Relaxed structures from a DFT study of the recoil ejection of MoO6S from the surface of a monolayer of MoS2, then modified (added O: 5.7 per nm²)

They can include metastable forms, forms that only their symmetry keeps from distorting, and reference structures, such as a clean host or a free molecule. Many lattices were held, and may come from another functional. Learned potentials proposed many of the starting structures, and made any amorphous part.

A slab (16 Mo, 8 O and 32 S atoms), relaxed in r2SCAN:
56
Lattice="12.6927 0 0 -6.3464 10.9922 0 0 0 21.5" pbc="T T F"
S 1.702 6.357 1.75
S 3.201 3.636 1.938
S 4.821 6.43 1.946
S 1.569 0.931 2.002
S 4.768 0.917 1.985
S 7.96 0.941 2.006
S 11.113 0.947 2.025
S -0.064 3.734 2.026
S 6.373 3.655 1.981
S -3.192 9.096 2.041
S -0.004 9.203 1.963
S 3.226 9.196 1.967
S 6.348 9.176 2.014
S 9.527 3.666 2.055
S 7.934 6.43 2.05
S -1.612 6.42 2.156
S 0.666 7.713 3.317
Mo 1.661 4.631 3.448
Mo 3.18 1.842 3.53
Mo 4.771 4.584 3.511
Mo 3.194 7.276 3.454
Mo 1.606 10.109 3.545
Mo 6.349 1.831 3.558
Mo 9.519 1.83 3.599
Mo 0.001 1.882 3.569
Mo -1.659 4.636 3.628
Mo 7.908 4.574 3.581
Mo -3.195 7.282 3.641
Mo 6.328 7.339 3.576
Mo -4.764 10.086 3.564
Mo -1.618 10.103 3.552
Mo 4.772 10.094 3.572
O 1.747 6.277 4.52
O -1.829 6.3 4.938
S -0.055 9.128 5.041
S 4.744 0.927 5.106
S 7.927 0.9 5.134
S 11.13 0.935 5.146
S 1.596 0.954 5.109
S 3.163 3.703 5.056
S 6.31 3.663 5.119
S 0.057 3.78 5.081
S 4.703 6.408 5.085
S 3.167 9.099 5.095
S -3.184 9.181 5.111
S 6.342 9.178 5.137
S 9.48 3.652 5.158
S 7.87 6.399 5.157
O 0.396 6.352 6.745
Mo -1.311 6.324 6.93
O -2.993 7.509 7.248
O -1.704 4.785 7.555
O -2.171 9.707 7.949
S -2.43 8.38 8.417
O -1.081 7.588 8.498
O -3.202 8.214 9.593
